Relaxed point defects in Na2HfNbSi2PO12 (Cc)

Each is one defect in a periodic cell, named by the atoms that it adds and removes. Nearby atoms may have rearranged, and its site needn't be the most stable one. Unless it was free, the lattice is the bulk crystal's, which may come from another functional.

Hf in place of one P atom (Hf5Na8Nb4O48P3Si8, charge -1), loosely relaxed in r2SCAN:
76
Lattice="0 -8.9553 0 -5.1449 0 7.4268 -10.2855 0 -7.3854" pbc="T T T"
Na -10.323 -2.313 -5.516
O -9.533 -7.826 -5.337
O -8.754 -5.16 -4.978
O -6.775 -3.602 -4.275
Si -10.19 -8.023 -3.844
Si -8.16 -4.223 -3.768
Hf -5.848 -8.281 -3.669
O -11.625 -7.295 -3.681
O -10.466 -0.682 -3.653
O -12.078 -2.734 -3.631
O -9.26 -3.044 -3.543
Na -12.845 -0.45 -3.476
O -5.544 -1.194 -3.422
O -9.111 -7.599 -2.745
O -7.865 -5.035 -2.418
Nb -10.505 -2.156 -2.299
O -6.394 -7.711 -1.99
Na -13.038 -6.434 -1.885
Na -4.554 -2.421 -1.809
O -4.359 -5.655 -1.522
O -10.742 -3.816 -1.362
Hf -8.014 -6.73 -1.349
O -11.888 -1.201 -1.284
O -2.968 -8.143 -1.06
O -9.058 -1.467 -1.102
O -9.548 -5.962 -0.273
O -14.772 -6.124 -0.18
O -1.473 -1.197 -0.165
Si -5.104 -5.373 -0.072
P -0.66 -5.351 -0.052
Si -10.672 -4.841 -0.076
O -13.002 -8.14 -0.026
O -6.656 -5.837 0.024
O -0.401 -3.852 0.019
O -8.166 -8.355 0.08
O -12.154 -5.471 0.109
O -5.129 -3.726 0.092
O -14.163 -1.563 0.074
O -6.924 -1.605 0.11
O -4.11 -1.254 0.133
P -8.303 -0.899 0.14
Si -12.731 -0.801 0.08
Si -2.792 -0.308 0.12
Na -7.911 -3.915 0.288
O -4.244 -6.048 1.107
O -1.355 -5.798 1.214
O -10.138 -3.947 1.152
Nb -13.28 -6.607 1.313
Nb -5.368 -2.191 1.348
O -9.028 -1.305 1.403
O -11.853 -1.139 1.396
O -2.564 -8.521 1.525
Na -7.44 -7.014 1.922
Hf -2.821 -6.685 2.332
O -6.728 -3.245 2.284
O -11.842 -7.04 2.421
Hf -10.562 -2.357 2.392
O -5.527 -0.604 2.481
O -3.912 -2.893 2.554
Na -10.278 -5.217 3.353
O -4.091 -7.578 3.649
O -2.906 -4.984 3.558
O -9.067 -3.203 3.575
O -9.277 -7.345 3.675
O -7.594 -5.281 3.7
Si -7.526 -3.651 3.659
P -3.128 -3.501 3.741
Si -5.325 -8.606 3.812
O -6.685 -7.793 4.049
O -6.789 -2.965 4.915
O -3.879 -3.28 5.038
Nb -8.037 -6.712 5.053
O -4.908 -0.595 5.051
Hf -5.338 -2.269 6.1
O -6.65 -5.719 6.159
Na -5.104 -8.389 7.288

Nb in place of one O atom (Hf4Na8Nb5O47P4Si8, charge +1), loosely relaxed in r2SCAN:
76
Lattice="0 -8.9553 0 -5.1449 0 7.4268 -10.2855 0 -7.3854" pbc="T T T"
Na -10.653 -2.246 -5.51
O -9.59 -7.687 -5.269
O -8.162 -4.862 -5.153
O -5.522 -0.459 -3.916
Si -10.24 -8.053 -3.797
P -5.693 -7.914 -3.779
O -6.699 -3.052 -3.813
O -11.706 -7.422 -3.676
Si -7.996 -4.002 -3.734
O -10.433 -0.728 -3.731
Na -5.212 -4.986 -3.611
O -9.376 -3.154 -3.606
O -12.126 -2.856 -3.579
O -9.278 -7.557 -2.63
O -6.402 -7.614 -2.473
O -7.749 -5.032 -2.527
Nb -10.497 -2.158 -2.323
Na -12.834 -6.825 -1.878
Na -5.234 -1.877 -1.881
O -11.998 -1.158 -1.496
Hf -7.955 -6.728 -1.442
O -4.187 -5.692 -1.405
O -9.002 -1.405 -1.263
O -3.018 -8.289 -1.174
O -10.621 -3.659 -1.139
O -9.262 -5.767 -0.198
O -7.996 -8.376 -0.078
Na -0.105 -8.438 -0.057
O -6.557 -5.951 -0.114
O -1.552 -1.326 -0.138
Si -12.78 -0.951 -0.064
O -13.126 -8.293 -0.01
O -11.942 -5.563 -0.006
Si -5.041 -5.425 -0.022
Na -7.704 -3.928 0.002
O -0.43 -3.913 -0.04
O -14.189 -1.77 0.045
O -6.865 -1.684 -0.036
P -8.211 -0.915 -0.003
P -0.537 -5.509 0.065
Si -10.499 -4.789 0.054
Si -2.863 -0.383 0.083
O -5.122 -3.792 0.175
O -4.18 -1.311 0.212
Nb -13.78 -4.529 0.262
O -11.842 -1.477 1.109
O -4.29 -6.088 1.213
O -8.968 -1.312 1.241
Nb -13.237 -6.776 1.315
O -1.4 -5.803 1.269
O -2.532 -8.521 1.427
O -10.283 -4.004 1.44
Nb -5.4 -2.3 1.434
Na -7.71 -6.894 1.817
O -6.921 -3.297 2.182
Hf -2.862 -6.753 2.369
Hf -10.493 -2.186 2.352
O -11.526 -7.212 2.465
O -5.613 -0.719 2.529
O -4.086 -3.001 2.838
O -4.114 -7.712 3.621
Si -7.64 -3.58 3.637
O -9.423 -7.267 3.715
O -2.937 -5.117 3.681
O -9.104 -2.912 3.735
Na -2.605 -0.582 3.719
Si -5.416 -8.63 3.78
O -7.765 -5.204 3.815
O -6.758 -7.743 3.888
P -3.159 -3.646 3.91
O -6.674 -3.012 4.781
Nb -7.974 -6.741 5.075
O -5.084 -0.541 5.113
O -3.777 -3.488 5.323
Hf -5.438 -2.248 6.033
O -6.363 -6.116 6.236

Nb in place of one O atom (Hf4Na8Nb5O47P4Si8, charge +3, atomic moments summing to 1.8 μB), loosely relaxed in r2SCAN:
76
Lattice="0 -8.9553 0 -5.1449 0 7.4268 -10.2855 0 -7.3854" pbc="T T T"
Na -10.519 -8.354 -6.743
O -8.322 -4.813 -5.46
Na -10.755 -2.54 -5.475
O -9.303 -7.594 -4.886
Si -8.101 -4.168 -3.895
O -6.832 -3.187 -3.936
O -11.683 -7.421 -3.715
O -10.383 -0.78 -3.729
O -5.442 -0.63 -3.733
Si -10.243 -8.08 -3.588
P -5.611 -8.104 -3.578
Na -5.221 -5.059 -3.597
O -12.157 -2.717 -3.588
O -9.445 -3.394 -3.352
O -7.728 -5.515 -3.085
O -6.439 -7.778 -2.371
O -9.466 -7.755 -2.259
Nb -10.562 -2.13 -2.302
Na -12.924 -6.993 -1.877
Na -5.125 -2.093 -1.819
Hf -7.996 -6.727 -1.459
O -4.22 -5.609 -1.489
O -11.925 -0.897 -1.479
O -2.968 -8.161 -1.114
O -9.117 -1.541 -1.129
O -11.402 -3.576 -1.018
O -9.361 -5.424 -0.658
O -6.598 -5.898 -0.17
Nb -13.505 -4.086 -0.177
P -0.373 -5.459 -0.106
Si -5.057 -5.365 -0.092
Si -10.659 -4.73 -0.057
O -13.985 -1.912 -0.086
O -1.46 -1.204 -0.14
O -8.101 -8.373 -0.045
O -0.276 -3.868 0.002
O -6.908 -1.643 -0.02
Si -12.707 -0.851 -0.037
O -12.02 -5.72 0.085
O -5.194 -3.741 0.145
P -8.276 -0.918 0.067
Si -2.835 -0.325 0.074
O -13.247 -8.231 0.211
O -4.12 -1.294 0.15
Na -7.852 -3.966 0.395
O -4.232 -6.045 1.101
O -1.103 -5.998 1.128
O -11.78 -1.307 1.166
O -10.274 -4.023 1.334
O -8.966 -1.326 1.344
Nb -5.428 -2.201 1.363
O -2.514 -8.512 1.453
Nb -13.001 -6.814 1.618
Na -7.309 -7.09 1.818
Hf -2.811 -6.684 2.287
O -6.861 -3.165 2.3
Hf -10.531 -2.259 2.37
O -5.592 -0.554 2.391
O -11.513 -7.499 2.552
O -4.061 -2.89 2.718
O -2.835 -4.992 3.493
O -4.095 -7.58 3.565
Na -2.666 -0.548 3.632
Si -5.355 -8.571 3.719
O -7.747 -5.224 3.716
Si -7.657 -3.586 3.673
O -9.17 -3.025 3.712
O -9.438 -7.339 3.797
P -3.168 -3.556 3.774
O -6.719 -7.747 3.959
O -6.825 -2.999 4.917
O -4.933 -0.606 4.938
Nb -7.916 -6.665 5.087
O -3.868 -3.46 5.155
Hf -5.474 -2.169 5.982
O -6.346 -5.857 6.076

Nb in place of one O atom (Hf4Na8Nb5O47P4Si8, charge +5), loosely relaxed in r2SCAN:
76
Lattice="0 -8.9553 0 -5.1449 0 7.4268 -10.2855 0 -7.3854" pbc="T T T"
Na -10.521 -8.26 -6.897
Nb -7.87 -6.731 -5.592
O -8.466 -4.513 -5.62
Na -11.023 -2.478 -5.525
O -9.403 -7.593 -4.97
Si -8.155 -4.126 -3.97
O -6.793 -3.3 -3.893
O -10.428 -0.796 -3.751
O -11.721 -7.413 -3.715
O -5.441 -0.666 -3.681
Si -10.294 -8.081 -3.633
P -5.6 -8.138 -3.557
O -7.891 -5.72 -3.568
Na -5.161 -5.092 -3.609
O -12.184 -2.725 -3.478
O -9.429 -3.404 -3.253
O -6.468 -7.761 -2.39
O -9.459 -7.81 -2.33
Nb -10.557 -2.065 -2.304
Na -12.917 -7.104 -1.84
Na -5.033 -2.12 -1.784
Hf -8.033 -6.797 -1.475
O -4.134 -5.564 -1.482
O -11.894 -0.878 -1.396
O -2.957 -8.125 -1.081
O -9.13 -1.524 -1.107
O -11.554 -3.604 -0.953
O -9.442 -5.448 -0.767
O -6.601 -5.806 -0.36
Nb -13.472 -3.96 -0.152
O -1.465 -1.196 -0.164
O -8.102 -8.345 -0.064
P -0.399 -5.366 -0.137
Si -5.04 -5.347 -0.131
Si -10.686 -4.763 -0.056
O -0.257 -3.784 -0.026
O -13.915 -1.974 -0.043
O -6.91 -1.613 0.013
P -8.28 -0.898 0.091
Si -12.65 -0.806 0.062
Si -2.836 -0.304 0.087
O -12.133 -5.658 0.152
O -5.122 -3.736 0.199
O -4.111 -1.279 0.195
O -13.178 -8.215 0.355
Na -7.876 -3.981 0.358
O -4.353 -6.133 1.097
O -1.099 -5.913 1.097
O -11.805 -1.405 1.25
O -10.252 -4.037 1.305
Nb -5.439 -2.199 1.381
O -8.989 -1.28 1.362
O -2.465 -8.508 1.464
Na -6.864 -7.091 1.732
Hf -2.852 -6.692 2.269
O -6.875 -3.184 2.265
Hf -10.485 -2.288 2.419
O -5.573 -0.568 2.439
O -11.494 -7.562 2.545
O -4.112 -2.876 2.867
O -2.815 -4.996 3.462
O -4.098 -7.564 3.568
Si -7.63 -3.622 3.649
Na -2.708 -0.561 3.619
O -7.687 -5.255 3.703
O -9.145 -3.074 3.727
Si -5.322 -8.589 3.762
O -9.438 -7.365 3.839
P -3.171 -3.592 3.821
O -6.696 -7.793 4.008
O -6.792 -2.999 4.877
O -4.827 -0.597 4.984
Nb -7.906 -6.683 5.058
O -3.839 -3.628 5.268
O -6.236 -5.843 6.02
Hf -5.506 -2.15 5.96

Nb in place of one O atom (Hf4Na8Nb5O47P4Si8, charge -1), loosely relaxed in r2SCAN:
76
Lattice="0 -8.9553 0 -5.1449 0 7.4268 -10.2855 0 -7.3854" pbc="T T T"
Na -10.505 -2.278 -5.474
O -9.544 -7.707 -5.233
O -8.128 -4.828 -5.158
O -5.519 -0.509 -3.882
Si -10.218 -8.047 -3.793
P -5.678 -7.955 -3.756
O -6.673 -3.077 -3.77
O -11.69 -7.411 -3.684
Na -5.2 -5.052 -3.713
Si -7.978 -4.032 -3.741
O -10.436 -0.722 -3.711
O -9.338 -3.162 -3.567
O -12.112 -2.863 -3.567
O -9.302 -7.557 -2.577
O -7.724 -5.069 -2.532
O -6.403 -7.681 -2.442
Nb -10.516 -2.177 -2.321
Na -5.251 -1.999 -1.888
Na -12.807 -6.892 -1.85
O -4.292 -5.631 -1.503
O -12.014 -1.179 -1.481
Hf -7.93 -6.74 -1.432
O -9.015 -1.374 -1.265
O -3.001 -8.176 -1.098
O -10.602 -3.671 -1.114
O -9.21 -5.756 -0.174
O -1.532 -1.211 -0.163
O -6.546 -5.991 -0.069
Si -5.043 -5.404 -0.067
O -6.885 -1.673 -0.054
O -8.019 -8.372 -0.036
Na -0.058 -8.38 -0.026
O -13.112 -8.314 -0.003
O -11.876 -5.641 -0.037
P -0.555 -5.374 0.011
O -14.198 -1.769 0.036
Si -12.789 -0.95 -0.049
P -8.235 -0.914 -0.005
Si -10.486 -4.818 0.063
Nb -13.793 -4.589 0.123
Na -7.691 -3.95 0.09
O -5.19 -3.779 0.132
O -4.177 -1.304 0.115
Si -2.877 -0.343 0.087
O -0.687 -3.782 0.209
O -4.219 -6.049 1.141
O -11.859 -1.518 1.12
O -1.345 -6.017 1.162
O -8.983 -1.333 1.24
Nb -13.25 -6.694 1.284
Nb -5.395 -2.248 1.398
O -2.643 -8.592 1.511
O -10.266 -4.028 1.454
Na -7.733 -6.915 1.857
O -6.892 -3.245 2.211
Hf -2.836 -6.755 2.342
Hf -10.506 -2.208 2.362
O -11.488 -7.258 2.496
O -5.575 -0.638 2.478
O -4.031 -2.96 2.764
O -2.929 -5.093 3.613
Si -7.636 -3.585 3.634
O -4.1 -7.674 3.667
O -7.826 -5.209 3.686
O -9.091 -2.896 3.731
Na -2.607 -0.589 3.727
Si -5.388 -8.627 3.795
O -9.403 -7.338 3.756
O -6.728 -7.74 3.94
P -3.166 -3.627 3.861
O -6.702 -3.076 4.834
Nb -7.954 -6.671 5.088
O -5.07 -0.624 5.07
O -3.835 -3.486 5.248
Hf -5.462 -2.303 6.103
O -6.57 -5.814 6.187

Nb in place of one O atom (Hf4Na8Nb5O47P4Si8, charge +2, atomic moments summing to 0.8 μB), loosely relaxed in r2SCAN:
76
Lattice="0 -8.9553 0 -5.1449 0 7.4268 -10.2855 0 -7.3854" pbc="T T T"
Na -10.301 -0.307 -6.115
O -8.403 -4.612 -5.395
Na -10.794 -3.953 -5.111
O -9.454 -7.418 -4.885
O -6.777 -3.004 -3.979
Si -8.012 -4.015 -3.869
P -5.772 -7.887 -3.839
O -10.353 -0.646 -3.695
Si -10.272 -7.919 -3.563
O -11.777 -7.388 -3.638
O -12.074 -2.772 -3.637
Na -5.225 -4.929 -3.534
O -9.388 -3.292 -3.308
O -7.595 -5.256 -2.946
O -6.498 -7.723 -2.51
Nb -10.534 -2.031 -2.336
O -9.519 -7.578 -2.225
Na -13.17 -7.122 -1.937
Na -5.128 -1.548 -1.907
O -12.034 -0.932 -1.58
Hf -7.93 -6.652 -1.522
O -4.208 -5.668 -1.412
O -3.104 -8.296 -1.211
O -9.119 -1.447 -1.131
O -11.312 -3.537 -1.029
O -9.24 -5.337 -0.659
O -1.493 -1.301 -0.174
O -7.974 -8.34 -0.117
O -6.605 -5.886 -0.143
Si -10.516 -4.65 -0.057
Nb -13.298 -4.095 -0.1
O -6.871 -1.664 -0.077
Si -12.735 -0.881 -0.098
P -0.413 -5.778 -0.003
Si -5.06 -5.411 -0.036
O -14.033 -1.912 0.015
P -8.204 -0.867 0.032
Si -2.795 -0.34 0.042
O -13.287 -8.276 0.107
O -11.872 -5.609 0.111
O -5.122 -3.791 0.239
O -4.097 -1.289 0.243
Na -7.765 -3.923 0.35
O -11.698 -1.336 1.007
Nb -13.361 -6.652 1.234
O -4.356 -6.165 1.181
O -1.39 -5.728 1.202
O -10.15 -3.899 1.313
O -8.864 -1.223 1.335
O -2.41 -8.475 1.382
Nb -5.414 -2.228 1.374
Na -7.336 -7.079 1.802
Hf -2.866 -6.731 2.307
O -6.854 -3.2 2.306
Hf -10.456 -2.133 2.332
O -11.698 -7.238 2.428
O -5.667 -0.603 2.402
O -4.058 -2.832 2.819
O -10.649 -0.42 3.437
O -2.886 -4.994 3.495
Na -2.661 -0.612 3.527
O -4.141 -7.693 3.573
Si -5.42 -8.658 3.747
O -9.539 -7.175 3.688
Si -7.648 -3.575 3.695
O -9.12 -2.902 3.739
O -7.778 -5.209 3.777
P -3.131 -3.543 3.809
O -6.777 -7.8 3.938
O -6.75 -3.088 4.931
Nb -8.002 -6.732 5.047
O -5.002 -0.707 4.951
O -3.709 -3.434 5.237
Hf -5.434 -2.274 6.048
O -6.38 -6.141 6.157
O -5.157 -4.198 7.275

Nb in place of one O atom (Hf4Na8Nb5O47P4Si8, charge +4, atomic moments summing to 0.9 μB), loosely relaxed in r2SCAN:
76
Lattice="0 -8.9553 0 -5.1449 0 7.4268 -10.2855 0 -7.3854" pbc="T T T"
Na -10.494 -8.307 -6.859
Nb -7.9 -6.72 -5.594
O -8.461 -4.626 -5.543
Na -10.889 -2.497 -5.527
O -9.417 -7.583 -4.925
Si -8.139 -4.156 -3.936
O -6.778 -3.314 -3.886
O -11.749 -7.415 -3.689
O -10.431 -0.789 -3.727
O -5.44 -0.66 -3.695
Si -10.315 -8.079 -3.599
P -5.613 -8.132 -3.563
Na -5.136 -5.086 -3.645
O -7.868 -5.728 -3.468
O -12.152 -2.725 -3.53
O -9.407 -3.399 -3.24
O -6.469 -7.793 -2.374
O -9.495 -7.791 -2.288
Nb -10.579 -2.085 -2.283
Na -12.949 -7.09 -1.804
Na -5.051 -2.12 -1.808
Hf -8.026 -6.783 -1.489
O -4.145 -5.57 -1.49
O -11.906 -0.897 -1.387
O -2.938 -8.143 -1.101
O -9.141 -1.521 -1.095
O -11.515 -3.627 -0.972
O -9.4 -5.436 -0.747
O -6.6 -5.813 -0.343
Nb -13.478 -4.05 -0.161
O -8.091 -8.346 -0.062
P -0.373 -5.444 -0.124
Si -5.042 -5.342 -0.137
Si -10.66 -4.759 -0.053
O -13.982 -1.919 -0.064
O -1.459 -1.209 -0.138
O -0.214 -3.852 -0.05
O -6.92 -1.623 0.007
P -8.284 -0.895 0.09
Si -12.708 -0.828 0.063
Si -2.825 -0.311 0.082
O -12.068 -5.681 0.182
O -5.132 -3.728 0.167
O -4.116 -1.269 0.163
O -13.2 -8.216 0.359
Na -7.87 -3.966 0.369
O -4.35 -6.116 1.094
O -1.142 -5.927 1.104
O -11.823 -1.409 1.242
O -10.217 -4.021 1.304
Nb -5.425 -2.191 1.363
O -8.986 -1.269 1.369
O -2.487 -8.498 1.459
Na -6.882 -7.083 1.711
Hf -2.854 -6.676 2.271
O -6.846 -3.182 2.277
Hf -10.496 -2.281 2.406
O -5.585 -0.549 2.402
O -11.51 -7.551 2.558
O -4.062 -2.828 2.781
O -2.861 -4.973 3.452
O -4.123 -7.554 3.552
Na -2.713 -0.559 3.61
Si -5.35 -8.576 3.731
O -7.694 -5.238 3.713
Si -7.615 -3.602 3.662
O -9.13 -3.05 3.717
O -9.452 -7.354 3.843
P -3.174 -3.55 3.796
O -6.728 -7.779 3.952
O -6.779 -2.994 4.893
O -4.881 -0.574 4.962
Nb -7.902 -6.682 5.059
O -3.853 -3.491 5.2
O -6.254 -5.89 6.034
Hf -5.465 -2.141 5.973

Nb in place of one Na atom (Hf4Na7Nb5O48P4Si8, charge +4), loosely relaxed in r2SCAN:
76
Lattice="0 -8.9553 0 -5.1449 0 7.4268 -10.2855 0 -7.3854" pbc="T T T"
Nb -10.242 -8.599 -7.27
O -9.551 -8.093 -5.424
Na -10.522 -3.217 -5.45
O -8.424 -5.215 -4.961
O -6.854 -3.197 -4.123
Si -10.155 -8.131 -3.822
O -11.612 -7.445 -3.825
O -5.519 -0.575 -3.806
Si -8.037 -4.161 -3.682
O -12.023 -2.822 -3.739
P -5.705 -8.055 -3.643
Na -12.804 -0.568 -3.61
Na -5.285 -4.915 -3.462
O -10.329 -0.759 -3.518
O -9.418 -3.367 -3.425
O -9.086 -7.402 -2.915
O -7.512 -5.047 -2.464
O -6.349 -7.712 -2.338
Nb -10.515 -2.268 -2.262
Na -12.658 -6.571 -1.874
Na -5.116 -1.805 -1.806
O -4.333 -5.704 -1.471
O -12.075 -1.189 -1.501
O -3.124 -8.375 -1.381
Hf -7.945 -6.727 -1.411
O -11.026 -3.782 -1.168
O -1.598 -5.933 -1.13
O -9.024 -1.677 -1.093
O -9.388 -5.765 -0.385
O -8.201 -8.408 -0.163
O -13.258 -8.232 -0.071
O -1.391 -1.174 -0.113
Si -12.74 -0.878 -0.075
O -14.936 -6.472 0.025
O -6.586 -5.964 -0.003
Si -5.081 -5.371 -0.03
P -0.699 -5.424 -0.025
Si -10.615 -4.825 0.022
Si -2.771 -0.203 -0.024
O -5.197 -3.713 0.137
O -6.808 -1.531 0.091
O -14.347 -1.41 0.12
P -8.25 -0.943 0.069
O -11.958 -5.811 0.249
Na -7.786 -3.934 0.172
O -3.998 -1.015 0.575
O -1.871 -8.052 0.892
O -4.15 -6.015 1.117
O -11.85 -1.288 1.141
O -10.217 -3.979 1.321
O -1.32 -5.359 1.354
O -8.945 -1.294 1.358
Nb -13.076 -6.711 1.48
Nb -5.38 -2.242 1.471
Na -7.703 -6.992 1.81
O -6.841 -3.209 2.323
Hf -10.541 -2.233 2.316
Hf -2.77 -6.56 2.364
O -3.859 -3.152 2.41
O -11.765 -7.487 2.594
O -5.502 -0.914 2.964
O -3.996 -7.769 3.444
O -9.529 -7.268 3.61
Si -7.711 -3.515 3.686
P -3.091 -3.533 3.675
O -9.2 -2.92 3.734
O -7.83 -5.153 3.795
O -2.933 -5.05 3.762
Si -5.356 -8.522 3.888
O -6.684 -7.605 3.888
O -3.87 -2.995 4.878
O -6.874 -2.923 4.944
Nb -8.091 -6.679 4.991
O -5.121 -0.082 5.494
Hf -5.389 -2.368 5.96
O -5.269 -4.034 7.119

Nb in place of one Na atom (Hf4Na7Nb5O48P4Si8, charge +3, atomic moments summing to 0.9 μB), loosely relaxed in r2SCAN:
76
Lattice="0 -8.9553 0 -5.1449 0 7.4268 -10.2855 0 -7.3854" pbc="T T T"
Nb -10.259 -8.59 -7.266
Na -10.459 -3.088 -5.482
O -9.528 -7.973 -5.361
O -8.365 -5.186 -4.933
O -6.824 -3.167 -4.061
Si -10.162 -8.103 -3.803
O -11.629 -7.436 -3.773
O -12.02 -2.825 -3.759
O -5.508 -0.557 -3.806
Si -8.016 -4.136 -3.652
P -5.699 -8.034 -3.648
Na -12.809 -0.56 -3.585
Na -5.266 -4.917 -3.459
O -10.338 -0.747 -3.544
O -9.397 -3.34 -3.423
O -9.119 -7.412 -2.833
O -7.512 -5.031 -2.43
O -6.352 -7.696 -2.342
Nb -10.534 -2.252 -2.276
Na -12.769 -6.583 -1.864
Na -5.09 -1.804 -1.813
O -4.327 -5.706 -1.467
O -12.059 -1.183 -1.492
O -3.151 -8.36 -1.375
Hf -7.947 -6.722 -1.389
O -11.01 -3.778 -1.183
O -1.572 -5.944 -1.098
O -9.05 -1.645 -1.103
O -9.385 -5.754 -0.359
O -1.431 -1.17 -0.16
O -8.179 -8.407 -0.141
Si -12.767 -0.907 -0.068
O -13.28 -8.258 -0.045
O -6.583 -5.974 0.017
Si -5.079 -5.377 -0.031
P -0.671 -5.406 0.009
Si -10.641 -4.831 0.017
O -6.828 -1.565 0.045
Si -2.793 -0.214 -0.028
O -14.884 -6.402 0.071
O -5.199 -3.724 0.103
O -14.321 -1.494 0.097
P -8.254 -0.947 0.059
O -11.977 -5.814 0.217
Na -7.814 -3.95 0.189
O -4.046 -1.05 0.492
O -1.955 -8.091 0.949
O -4.157 -6.008 1.125
O -11.834 -1.297 1.132
O -10.259 -3.974 1.319
O -1.322 -5.369 1.376
Nb -5.389 -2.254 1.435
O -8.933 -1.301 1.356
Nb -13.105 -6.699 1.491
Na -7.666 -7.025 1.842
O -6.848 -3.244 2.282
Hf -10.539 -2.224 2.319
Hf -2.765 -6.591 2.35
O -3.869 -3.133 2.407
O -11.752 -7.469 2.592
O -5.561 -0.888 2.845
O -4.013 -7.793 3.414
O -9.516 -7.255 3.623
O -2.932 -5.058 3.732
Si -7.688 -3.524 3.67
P -3.09 -3.543 3.662
O -9.18 -2.928 3.718
O -7.814 -5.161 3.799
Si -5.356 -8.575 3.871
O -6.67 -7.63 3.924
O -3.852 -3.035 4.88
O -6.838 -2.921 4.9
Nb -8.059 -6.676 5.02
O -5.057 -0.26 5.384
Hf -5.364 -2.337 5.952
O -5.296 -4.004 7.149

Nb in place of one Si atom (Hf4Na8Nb5O48P4Si7, charge +1), relaxed in r2SCAN:
76
Lattice="0 -8.9553 0 -5.1449 0 7.4268 -10.2855 0 -7.3854" pbc="T T T"
Na -10.366 -2.476 -5.571
O -9.426 -7.783 -5.482
O -8.133 -5.275 -4.885
O -6.685 -3.255 -3.858
Nb -10.31 -8.023 -3.835
O -5.483 -0.586 -3.752
P -5.68 -8.044 -3.696
O -12.072 -2.969 -3.679
O -10.545 -0.909 -3.742
Si -7.983 -4.178 -3.648
O -9.337 -3.277 -3.591
O -11.976 -7.281 -3.479
O -9.25 -7.504 -2.47
O -6.424 -7.661 -2.436
O -7.754 -5.002 -2.281
Nb -10.563 -2.378 -2.318
Na -13.104 -6.128 -1.83
Na -5.049 -2.048 -1.846
O -4.362 -5.59 -1.621
O -11.971 -1.335 -1.431
Hf -7.826 -6.724 -1.259
O -9.092 -1.492 -1.274
O -10.626 -3.902 -1.196
O -3.129 -8.147 -1.091
O -1.591 -1.228 -0.287
Si -5.02 -5.291 -0.153
O -8.078 -8.432 -0.073
O -6.937 -1.701 -0.083
O -12.859 -8.243 -0.021
O -14.597 -6.052 -0.032
O -6.466 -5.986 0.047
O -9.206 -5.86 -0.037
Na -7.74 -3.932 0.047
O -0.454 -3.891 -0.027
O -5.206 -3.675 -0.028
O -14.27 -1.51 -0.007
P -8.3 -0.972 -0.03
Si -12.763 -0.937 -0.03
O -11.877 -5.741 0.094
P -0.564 -5.4 0.08
Si -10.488 -4.908 0.103
Si -2.834 -0.29 0.104
O -4.19 -1.162 0.279
O -4.014 -5.842 0.944
O -11.915 -1.48 1.204
O -9.04 -1.369 1.222
Nb -13.015 -6.753 1.303
Nb -5.459 -2.23 1.347
O -2.377 -8.44 1.431
O -1.193 -5.806 1.399
O -10.264 -4.02 1.411
Na -7.791 -6.922 1.906
O -6.851 -3.355 2.165
Hf -2.933 -6.68 2.283
Hf -10.537 -2.246 2.372
O -11.633 -7.535 2.489
O -5.901 -0.731 2.463
O -3.996 -2.85 2.589
O -4.339 -7.692 3.267
O -3.173 -5.043 3.552
Si -7.597 -3.599 3.614
Si -5.546 -8.661 3.688
O -9.484 -7.295 3.673
Na -10.262 -5.025 3.664
P -3.217 -3.546 3.735
O -9.071 -2.946 3.678
O -7.757 -5.23 3.759
O -6.859 -7.769 3.979
Na -2.817 -0.556 3.995
O -6.675 -3.028 4.781
O -5.028 -0.549 4.967
Nb -7.997 -6.67 5.125
O -3.838 -3.234 5.077
Hf -5.408 -2.264 6.048
O -6.55 -5.967 6.317
Na -5.118 -8.359 7.182

Si in place of one O atom (Hf4Na8Nb4O47P4Si9, charge +2), loosely relaxed in r2SCAN:
76
Lattice="0 -8.9553 0 -5.1449 0 7.4268 -10.2855 0 -7.3854" pbc="T T T"
Na -10.725 -2.614 -5.496
O -9.4 -7.817 -5.256
O -8.217 -5.24 -5.019
O -6.879 -3.144 -3.975
Si -10.134 -8.104 -3.794
O -11.577 -7.395 -3.739
Si -8.071 -4.186 -3.732
O -12.158 -2.788 -3.65
O -10.357 -0.785 -3.718
O -5.464 -0.615 -3.731
P -5.619 -8.084 -3.568
O -9.473 -3.373 -3.598
Na -5.283 -5.031 -3.473
O -9.181 -7.594 -2.628
O -7.647 -5.071 -2.457
O -6.35 -7.723 -2.308
Nb -10.49 -2.246 -2.346
Na -12.773 -6.793 -1.886
Na -5.146 -1.991 -1.824
O -11.947 -1.128 -1.52
Hf -7.95 -6.749 -1.352
O -4.232 -5.686 -1.41
O -2.943 -8.289 -1.224
O -10.831 -3.787 -1.224
O -9.032 -1.545 -1.233
Si -13.669 -3.541 -0.377
O -9.296 -5.732 -0.242
O -13.221 -8.24 -0.059
O -14.099 -1.84 -0.12
O -1.577 -1.344 -0.055
Si -12.725 -0.831 -0.12
O -8.162 -8.414 -0.04
O -6.544 -5.988 -0.011
Si -5.043 -5.39 -0.001
Si -10.638 -4.879 0.015
O -6.896 -1.635 -0.01
P -8.293 -0.96 0.03
Na -0.122 -8.392 0.12
O -11.891 -5.955 0.111
P -0.406 -5.521 0.082
Na -7.771 -3.953 0.066
O -5.187 -3.744 0.134
Si -2.853 -0.308 0.088
O -4.182 -1.206 0.261
O -11.875 -1.26 1.144
O -4.187 -5.973 1.214
O -2.408 -8.353 1.338
O -1.322 -5.451 1.32
O -9.033 -1.411 1.257
O -10.436 -4.017 1.354
Nb -5.465 -2.234 1.394
Nb -12.98 -6.86 1.492
Na -7.733 -6.919 1.886
O -6.947 -3.236 2.216
Hf -10.624 -2.26 2.329
Hf -2.751 -6.634 2.356
O -11.607 -7.516 2.619
O -5.62 -0.686 2.557
O -4.1 -3.022 2.72
O -4.017 -7.704 3.567
Si -7.758 -3.594 3.595
Na -2.506 -0.513 3.616
O -7.836 -5.216 3.745
O -9.246 -3.005 3.685
Si -5.374 -8.542 3.762
O -9.437 -7.329 3.754
O -2.965 -5.06 3.773
P -3.184 -3.572 3.814
O -6.68 -7.604 3.889
O -6.904 -2.981 4.82
Nb -7.915 -6.66 5.127
O -5.155 -0.453 5.132
O -3.877 -3.241 5.192
Hf -5.653 -2.142 5.942
O -6.487 -5.872 6.262
O -5.152 -3.907 7.262
